Relaxed crystal structures

Er4RhTe3 (P2/c), relaxed in r2SCAN+rVV10:
{"group": "P2/c", "cell": {"a": 7.569, "b": 8.573, "c": 7.179, "beta": 108.93}, "sites": [["Er", "4g", 0.2125, 0.111, 0.0074], ["Er", "4g", 0.2241, 0.3339, 0.4675], ["Rh", "2e", 0, 0.1115, 0.25], ["Te", "2e", 0, 0.6139, 0.25], ["Te", "2f", 0.5, 0.3879, 0.25], ["Te", "2f", 0.5, 0.8775, 0.25]]}

TlTb4Te3 (P2/c), relaxed in r2SCAN+rVV10:
{"group": "P2/c", "cell": {"a": 7.578, "b": 8.74, "c": 7.554, "beta": 109.38}, "sites": [["Tl", "2e", 0, 0.1257, 0.25], ["Tb", "4g", 0.2382, 0.1185, 0.0001], ["Tb", "4g", 0.2412, 0.3657, 0.4907], ["Te", "2e", 0, 0.6239, 0.25], ["Te", "2f", 0.5, 0.3779, 0.25], ["Te", "2f", 0.5, 0.8732, 0.25]]}

TbTl (Pm-3m), relaxed in r2SCAN+rVV10:
{"group": "Pm-3m", "cell": {"a": 3.763}, "sites": [["Tb", "1a", 0, 0, 0], ["Tl", "1b", 0.5, 0.5, 0.5]]}

TbTe (Fm-3m), relaxed in r2SCAN+rVV10:
{"group": "Fm-3m", "cell": {"a": 6.147}, "sites": [["Tb", "4a", 0, 0, 0], ["Te", "4b", 0.5, 0.5, 0.5]]}

Th4SiAs3 (P2/c), relaxed in r2SCAN+rVV10:
{"group": "P2/c", "cell": {"a": 7.362, "b": 8.501, "c": 7.359, "beta": 109.54}, "sites": [["Th", "4g", 0.2441, 0.122, 0.0008], ["Th", "4g", 0.2474, 0.3715, 0.4963], ["Si", "2e", 0, 0.1259, 0.25], ["As", "2e", 0, 0.624, 0.25], ["As", "2f", 0.5, 0.3764, 0.25], ["As", "2f", 0.5, 0.8738, 0.25]]}

ThAs (Fm-3m), relaxed in r2SCAN+rVV10:
{"group": "Fm-3m", "cell": {"a": 5.995}, "sites": [["Th", "4a", 0, 0, 0], ["As", "4b", 0.5, 0.5, 0.5]]}

La4CS3 (P2/c), relaxed in r2SCAN+rVV10:
{"group": "P2/c", "cell": {"a": 7.161, "b": 8.214, "c": 7.039, "beta": 109.49}, "sites": [["La", "4g", 0.2237, 0.1114, 0.0028], ["La", "4g", 0.2354, 0.3567, 0.4816], ["C", "2e", 0, 0.1301, 0.25], ["S", "2e", 0, 0.6247, 0.25], ["S", "2f", 0.5, 0.3763, 0.25], ["S", "2f", 0.5, 0.8745, 0.25]]}

LaS (Fm-3m), relaxed in r2SCAN+rVV10:
{"group": "Fm-3m", "cell": {"a": 5.867}, "sites": [["La", "4a", 0, 0, 0], ["S", "4b", 0.5, 0.5, 0.5]]}

Th4AlAs3 (P2/c), relaxed in r2SCAN+rVV10:
{"group": "P2/c", "cell": {"a": 7.42, "b": 8.566, "c": 7.398, "beta": 109.47}, "sites": [["Th", "4g", 0.2546, 0.1268, 0.0009], ["Th", "4g", 0.2485, 0.3748, 0.4997], ["Al", "2e", 0, 0.124, 0.25], ["As", "2e", 0, 0.6236, 0.25], ["As", "2f", 0.5, 0.3789, 0.25], ["As", "2f", 0.5, 0.8722, 0.25]]}

Tb4AlTe3 (P2/c), relaxed in r2SCAN+rVV10:
{"group": "P2/c", "cell": {"a": 7.565, "b": 8.698, "c": 7.471, "beta": 109.28}, "sites": [["Al", "2e", 0, 0.1194, 0.25], ["Tb", "4g", 0.2362, 0.1197, 0.0027], ["Tb", "4g", 0.2348, 0.3567, 0.4842], ["Te", "2e", 0, 0.6215, 0.25], ["Te", "2f", 0.5, 0.3828, 0.25], ["Te", "2f", 0.5, 0.8746, 0.25]]}
